Relaxed structures: Sr3Lu4O9

In Sr3Lu4O9, one Lu atom in 8 (site 1 of 4) was replaced by Er or Hf. All runs used one cell of 32 atoms, in which the atoms and the lattice relaxed.

Sr3Lu4O9 (R3), relaxed in PBEsol:
{"group": "R3", "cell": {"a": 5.83, "c": 24.598}, "sites": [["Lu", "3a", 0, 0, 0.3049], ["Lu", "3a", 0, 0, 0.4297], ["Lu", "3a", 0, 0, 0.743], ["Lu", "3a", 0, 0, 0.8687], ["O", "9b", 0.0222, 0.6152, 0.0352], ["O", "9b", 0.0812, 0.3451, 0.4777], ["O", "9b", 0.0851, 0.7464, 0.9188], ["Sr", "3a", 0, 0, 0.0001], ["Sr", "3a", 0, 0, 0.1706], ["Sr", "3a", 0, 0, 0.5675]]}

Er substituting for Lu (site 1 of 4) in Sr3Lu4O9 (R3), 1 in 8, spin-polarized, relaxed in PBEsol:
32
Lattice="-5.8335 0 0 2.9168 -5.052 0 0 3.368 16.4457" pbc="T T T"
Er 0 -3.368 0.698
O 1.187 -4.637 2.023
O -1.693 -3.761 2.023
O 0.506 -1.705 2.023
Sr -2.917 -1.684 2.498
Lu 0 0 3.254
Sr 0 -3.368 4.024
O 2.383 -3.425 4.672
O -1.142 -1.275 4.672
O -4.158 -0.351 4.672
Lu -2.917 -1.684 5.861
Lu 0 0 6.347
O -2.31 -3.256 7.357
O 1.252 -1.424 7.357
O -1.859 -0.372 7.357
Sr -2.917 1.684 8.222
Lu -2.917 -1.684 8.931
O -1.728 -2.939 10.221
O 1.236 -2.086 10.221
O -2.424 -0.027 10.221
Sr 0 0 10.675
Lu -2.917 1.684 11.451
Sr -2.917 -1.684 12.238
O -0.529 -1.742 12.869
O -4.061 0.413 12.869
O -1.244 1.329 12.869
Lu 0 0 14.057
Lu -2.917 1.684 14.539
O 0.63 -1.575 15.545
O -1.679 0.242 15.545
O 1.049 1.333 15.545
Sr 2.917 -1.684 16.443
